Relaxed crystal structures

Ni6B5 (C2/c), relaxed in r2SCAN:
{"group": "C2/c", "cell": {"a": 6.381, "b": 4.886, "c": 11.523, "beta": 94.96}, "sites": [["Ni", "8f", 0.8078, 0.7586, 0.2688], ["Ni", "8f", 0.0303, 0.4208, 0.395], ["Ni", "8f", 0.6396, 0.4186, 0.4316], ["B", "4e", 0, 0.1094, 0.25], ["B", "8f", 0.8339, 0.0891, 0.3786], ["B", "8f", 0.8412, 0.7544, 0.4459]]}

Ni3B4 (Immm), relaxed in PBEsol:
{"group": "Immm", "cell": {"a": 2.899, "b": 12.483, "c": 2.987}, "sites": [["Ni", "2c", 0.5, 0.5, 0], ["Ni", "4g", 0, 0.1886, 0], ["B", "4g", 0, 0.3564, 0], ["B", "4h", 0, 0.4326, 0.5]]}

NiB (P42/nmc), relaxed in r2SCAN:
{"group": "P4_2/nmc", "origin": 1, "cell": {"a": 2.942, "c": 14.613}, "sites": [["Ni", "4c", 0, 0, 0.3011], ["Ni", "4d", 0, 0.5, 0.052], ["B", "4c", 0, 0, 0.1591], ["B", "4d", 0, 0.5, 0.4091]]}

NiB (P63/mmc), relaxed in PBEsol:
{"group": "P6_3/mmc", "cell": {"a": 2.505, "c": 5.989}, "sites": [["Ni", "2a", 0, 0, 0], ["B", "2c", "1/3", "2/3", 0.25]]}
